Relaxed point defects in CdSe (F-43m)

Each is one defect in a periodic cell, named by the atoms that it adds and removes. Nearby atoms may have rearranged, and its site needn't be the most stable one. Unless it was free, the lattice is the bulk crystal's, which may come from another functional.

One Cd vacancy (Cd31Se32), relaxed in r2SCAN+rVV10:
63
Lattice="0 12.2046 0 -12.2046 0 0 -12.2046 12.2046 12.2046" pbc="T T T"
Cd -6.102 0 0
Cd -6.102 6.102 0
Cd 0 6.102 0
Cd -9.241 2.964 0.063
Cd -2.964 9.241 0.063
Se -10.835 1.369 1.369
Se -1.369 10.835 1.369
Se -4.557 1.522 1.522
Se -7.647 4.557 1.512
Se -1.522 4.557 1.522
Se -10.682 7.647 1.522
Se -4.557 7.647 1.512
Se -7.647 10.682 1.522
Cd -12.142 2.964 2.964
Cd -6.101 3.037 3.037
Cd -9.168 6.104 3.037
Cd -3.037 6.101 3.037
Cd -12.267 9.241 2.964
Cd -6.104 9.168 3.037
Cd -2.964 12.142 2.964
Cd -9.241 12.267 2.964
Se -10.693 4.557 4.557
Se -4.574 4.574 4.574
Se -13.716 7.647 4.557
Se -7.63 7.63 4.574
Se -10.682 10.682 4.557
Se -4.557 10.693 4.557
Se -13.727 13.727 4.557
Se -7.647 13.716 4.557
Cd -12.205 6.102 6.102
Cd -6.102 6.102 6.102
Cd -15.241 9.168 6.104
Cd -9.168 9.168 6.101
Cd -12.205 12.205 6.102
Cd -6.102 12.205 6.102
Cd -15.241 15.241 6.101
Cd -9.168 15.241 6.104
Se -16.779 7.63 7.63
Se -10.693 7.647 7.647
Se -13.727 10.682 7.647
Se -7.647 10.693 7.647
Se -16.762 13.716 7.647
Se -10.682 13.727 7.647
Se -13.716 16.762 7.647
Se -7.63 16.779 7.63
Cd -18.306 9.168 9.168
Cd -12.142 9.241 9.241
Cd -9.241 12.142 9.241
Cd -15.168 12.267 9.241
Cd -18.308 15.241 9.168
Cd -12.267 15.168 9.241
Cd -15.241 18.308 9.168
Cd -9.168 18.306 9.168
Se -16.762 10.682 10.682
Se -19.852 13.727 10.682
Se -16.762 16.762 10.693
Se -10.682 16.762 10.682
Se -19.852 19.852 10.693
Se -13.727 19.852 10.682
Se -10.835 10.835 10.835
Se -13.574 13.574 10.835
Cd -15.168 15.168 12.142
Cd -21.446 21.446 12.142
